Relaxed structures: Cmcm NiB(010) on Im-3m W(110)

10 cells of NiB(010) on 12 of W(110), with [10-1] along [1-1-1]; the film is strained by −0.4% and −1.2% in the plane and +0.9% along its normal. The learned potential PET-MAD placed the film on the substrate, for up to three pairs of terminations. DFT then relaxed up to 6 Å on each side of the interface, with the rest of the substrate held and the rest of the film rigid, and the same atoms of each slab alone.

The interface (60 B, 60 Ni and 72 W atoms), relaxed in r2SCAN+rVV10:
192
Lattice="-8.2069 0 0 -1.8238 -10.3168 0 0 0 35.84" pbc="T T F"
W -9.118 -9.024 6.655
W -6.382 -9.024 6.655
W -3.647 -9.024 6.655
W -7.294 -6.445 6.655
W -4.559 -6.445 6.655
W -1.823 -6.445 6.655
W -8.206 -3.866 6.655
W -5.47 -3.866 6.655
W -2.735 -3.866 6.655
W -6.382 -1.287 6.655
W -3.647 -1.287 6.655
W -0.911 -1.287 6.655
W -10.029 -10.315 8.806
W -7.294 -10.315 8.806
W -4.558 -10.315 8.806
W -8.206 -7.736 8.806
W -5.47 -7.736 8.806
W -2.734 -7.736 8.806
W -9.118 -5.157 8.806
W -6.382 -5.157 8.806
W -3.646 -5.157 8.806
W -7.294 -2.578 8.806
W -4.558 -2.578 8.806
W -1.823 -2.578 8.806
W -9.119 -9.027 11.034
W -6.383 -9.027 11.034
W -3.647 -9.027 11.034
W -7.295 -6.448 11.034
W -4.559 -6.448 11.034
W -1.824 -6.448 11.034
W -8.207 -3.869 11.034
W -5.471 -3.869 11.034
W -2.736 -3.869 11.034
W -6.383 -1.29 11.034
W -3.647 -1.29 11.034
W -0.912 -1.29 11.034
W -4.551 -10.314 13.262
W -1.824 -10.315 13.254
W -8.207 -7.731 13.258
W -5.474 -7.736 13.265
W -2.732 -7.729 13.271
W -6.378 -5.152 13.271
W -3.653 -5.162 13.271
W -0.912 -5.157 13.283
W -7.3 -2.584 13.271
W -4.558 -2.577 13.264
W -1.824 -2.583 13.258
W -5.481 0 13.262
W -9.132 -9.02 15.457
W -6.382 -9.042 15.473
W -3.647 -9.019 15.507
W -4.536 -6.462 15.505
W -7.305 -6.435 15.488
W -1.833 -6.441 15.542
W -8.201 -3.87 15.54
W -2.727 -3.876 15.488
W -5.498 -3.849 15.504
W -6.387 -1.291 15.507
W -3.651 -1.269 15.47
W -0.9 -1.292 15.458
W -1.826 -10.311 17.619
W -8.223 -7.774 17.62
W -4.518 -2.493 17.646
W -1.81 -2.534 17.619
W -4.518 -10.254 17.75
W -5.516 -7.817 17.657
W -6.353 -5.2 17.663
W -3.681 -5.107 17.665
W -5.514 -0.051 17.754
W -2.75 -7.657 17.968
W -0.911 -5.153 17.988
W -7.284 -2.646 17.974
B -9.052 -9.108 19.222
B -6.984 -6.808 19.192
B -3.073 -3.478 19.195
B -0.997 -1.187 19.223
Ni -3.067 -1.383 19.843
Ni -2.839 -9.485 19.919
Ni -6.992 -8.915 19.854
Ni -4.948 -7.034 19.898
Ni -5.099 -3.211 19.91
Ni -7.204 -0.804 19.923
Ni -9 -7.164 19.979
Ni -2.884 -5.315 20.028
Ni -7.146 -4.961 20.025
Ni -1.051 -3.129 19.98
B -4.921 -9.297 20.178
B -5.122 -0.961 20.209
B -2.887 -7.384 20.387
B -7.162 -2.898 20.391
B -0.913 -5.144 20.486
B -5.015 -5.129 20.585
B -7.977 -10.153 21.365
B -1.77 -8.357 21.415
B -5.906 -8.198 21.397
B -4.139 -2.067 21.408
B -8.28 -1.924 21.413
B -2.079 -0.119 21.355
B -3.95 -6.25 21.491
B -8.022 -6.165 21.485
B -2.015 -4.117 21.491
B -6.09 -4.02 21.492
Ni -5.933 -10.288 21.894
Ni -1.834 -10.299 22.048
Ni -3.882 -8.352 21.968
Ni -7.976 -8.185 22.04
Ni -1.888 -6.252 22.04
Ni -6.043 -6.189 22.043
Ni -3.996 -4.079 22.045
Ni -8.153 -4.028 22.04
Ni -2.07 -2.088 22.038
Ni -6.168 -1.921 21.975
Ni -7.955 -10.264 23.503
Ni -5.939 -8.255 23.496
Ni -1.863 -8.252 23.526
Ni -3.96 -6.206 23.518
Ni -8.078 -6.143 23.53
Ni -6.084 -4.066 23.519
Ni -1.964 -4.13 23.531
Ni -8.185 -2.024 23.526
Ni -4.106 -2.012 23.497
Ni -2.093 -0.007 23.502
B -5.935 -10.293 24.08
B -1.833 -10.295 24.085
B -8.012 -8.218 24.085
B -3.922 -8.249 24.085
B -6.022 -6.169 24.088
B -1.922 -6.179 24.107
B -8.123 -4.094 24.107
B -4.022 -4.102 24.089
B -2.034 -2.054 24.085
B -6.125 -2.023 24.086
B -6.983 -9.262 25.105
B -2.88 -9.262 25.105
B -9.081 -7.199 25.105
B -4.977 -7.199 25.105
B -7.074 -5.136 25.105
B -2.971 -5.136 25.105
B -5.068 -3.072 25.105
B -0.965 -3.072 25.105
B -7.166 -1.009 25.105
B -3.062 -1.009 25.105
Ni -9.036 -9.263 25.671
Ni -4.933 -9.263 25.671
Ni -7.03 -7.199 25.671
Ni -2.926 -7.199 25.671
Ni -5.024 -5.136 25.671
Ni -0.92 -5.136 25.671
Ni -7.121 -3.073 25.671
Ni -3.018 -3.073 25.671
Ni -5.115 -1.009 25.671
Ni -1.012 -1.009 25.671
Ni -6.984 -9.262 27.166
Ni -2.88 -9.262 27.166
Ni -9.081 -7.199 27.166
Ni -4.978 -7.199 27.166
Ni -7.075 -5.136 27.166
Ni -2.971 -5.136 27.166
Ni -5.069 -3.072 27.166
Ni -0.965 -3.072 27.166
Ni -7.166 -1.009 27.166
Ni -3.063 -1.009 27.166
B -9.035 -9.261 27.779
B -4.931 -9.261 27.779
B -7.029 -7.197 27.779
B -2.925 -7.197 27.779
B -5.022 -5.134 27.779
B -0.919 -5.134 27.779
B -7.12 -3.071 27.779
B -3.016 -3.071 27.779
B -5.114 -1.007 27.779
B -1.01 -1.007 27.779
B -7.986 -10.292 28.816
B -3.882 -10.292 28.816
B -5.979 -8.229 28.816
B -1.876 -8.229 28.816
B -8.077 -6.166 28.816
B -3.973 -6.166 28.816
B -6.071 -4.102 28.816
B -1.967 -4.102 28.816
B -8.168 -2.039 28.816
B -4.065 -2.039 28.816
Ni -5.934 -10.291 29.236
Ni -1.83 -10.291 29.236
Ni -8.031 -8.227 29.236
Ni -3.927 -8.227 29.236
Ni -6.025 -6.164 29.236
Ni -1.921 -6.164 29.236
Ni -8.122 -4.101 29.236
Ni -4.019 -4.101 29.236
Ni -6.116 -2.037 29.236
Ni -2.013 -2.037 29.236

The strained slab of Cmcm NiB(010) alone (60 B and 60 Ni atoms), relaxed in r2SCAN+rVV10:
120
Lattice="-8.2069 0 0 -1.8238 -10.3168 0 0 0 22.4" pbc="T T F"
Ni -6.988 -9.248 6.555
Ni -2.885 -9.248 6.555
Ni -9.085 -7.185 6.555
Ni -4.982 -7.185 6.555
Ni -7.079 -5.122 6.555
Ni -2.976 -5.122 6.555
Ni -5.073 -3.058 6.555
Ni -0.97 -3.058 6.555
Ni -7.17 -0.995 6.555
Ni -3.067 -0.995 6.555
B -9.039 -9.248 6.954
B -4.936 -9.248 6.954
B -7.033 -7.185 6.954
B -2.93 -7.185 6.954
B -5.027 -5.122 6.954
B -0.924 -5.122 6.954
B -7.125 -3.058 6.954
B -3.021 -3.058 6.954
B -5.118 -0.995 6.954
B -1.015 -0.995 6.954
B -7.991 -10.28 8.005
B -3.887 -10.28 8.005
B -5.985 -8.217 8.005
B -1.881 -8.217 8.005
B -8.082 -6.153 8.005
B -3.979 -6.153 8.005
B -6.076 -4.09 8.005
B -1.972 -4.09 8.005
B -8.173 -2.027 8.005
B -4.07 -2.027 8.005
Ni -5.939 -10.28 8.627
Ni -1.835 -10.28 8.627
Ni -8.036 -8.216 8.627
Ni -3.933 -8.216 8.627
Ni -6.03 -6.153 8.627
Ni -1.927 -6.153 8.627
Ni -8.127 -4.09 8.627
Ni -4.024 -4.09 8.627
Ni -6.121 -2.026 8.627
Ni -2.018 -2.026 8.627
Ni -7.991 -10.28 10.115
Ni -3.887 -10.28 10.115
Ni -5.984 -8.216 10.115
Ni -1.881 -8.216 10.115
Ni -8.082 -6.153 10.115
Ni -3.978 -6.153 10.115
Ni -6.076 -4.09 10.115
Ni -1.972 -4.09 10.115
Ni -8.173 -2.026 10.115
Ni -4.069 -2.026 10.115
B -5.939 -10.28 10.692
B -1.836 -10.28 10.692
B -8.036 -8.217 10.692
B -3.933 -8.217 10.692
B -6.03 -6.153 10.692
B -1.927 -6.153 10.692
B -8.128 -4.09 10.692
B -4.024 -4.09 10.692
B -6.121 -2.027 10.692
B -2.018 -2.027 10.692
B -6.987 -9.248 11.703
B -2.884 -9.248 11.703
B -9.085 -7.185 11.703
B -4.981 -7.185 11.703
B -7.079 -5.122 11.703
B -2.975 -5.122 11.703
B -5.072 -3.058 11.703
B -0.969 -3.058 11.703
B -7.17 -0.995 11.703
B -3.066 -0.995 11.703
Ni -9.04 -9.249 12.269
Ni -4.937 -9.249 12.269
Ni -7.034 -7.185 12.269
Ni -2.931 -7.185 12.269
Ni -5.028 -5.122 12.269
Ni -0.925 -5.122 12.269
Ni -7.125 -3.059 12.269
Ni -3.022 -3.059 12.269
Ni -5.119 -0.995 12.269
Ni -1.016 -0.995 12.269
Ni -6.988 -9.248 13.765
Ni -2.885 -9.248 13.765
Ni -9.085 -7.185 13.765
Ni -4.982 -7.185 13.765
Ni -7.079 -5.122 13.765
Ni -2.976 -5.122 13.765
Ni -5.073 -3.058 13.765
Ni -0.97 -3.058 13.765
Ni -7.17 -0.995 13.765
Ni -3.067 -0.995 13.765
B -9.039 -9.247 14.377
B -4.936 -9.247 14.377
B -7.033 -7.183 14.377
B -2.929 -7.183 14.377
B -5.027 -5.12 14.377
B -0.923 -5.12 14.377
B -7.124 -3.057 14.377
B -3.021 -3.057 14.377
B -5.118 -0.993 14.377
B -1.014 -0.993 14.377
B -7.99 -10.278 15.414
B -3.886 -10.278 15.414
B -5.984 -8.215 15.414
B -1.88 -8.215 15.414
B -8.081 -6.152 15.414
B -3.978 -6.152 15.414
B -6.075 -4.088 15.414
B -1.972 -4.088 15.414
B -8.172 -2.025 15.414
B -4.069 -2.025 15.414
Ni -5.938 -10.277 15.834
Ni -1.834 -10.277 15.834
Ni -8.035 -8.213 15.834
Ni -3.932 -8.213 15.834
Ni -6.029 -6.15 15.834
Ni -1.925 -6.15 15.834
Ni -8.126 -4.087 15.834
Ni -4.023 -4.087 15.834
Ni -6.12 -2.023 15.834
Ni -2.017 -2.023 15.834
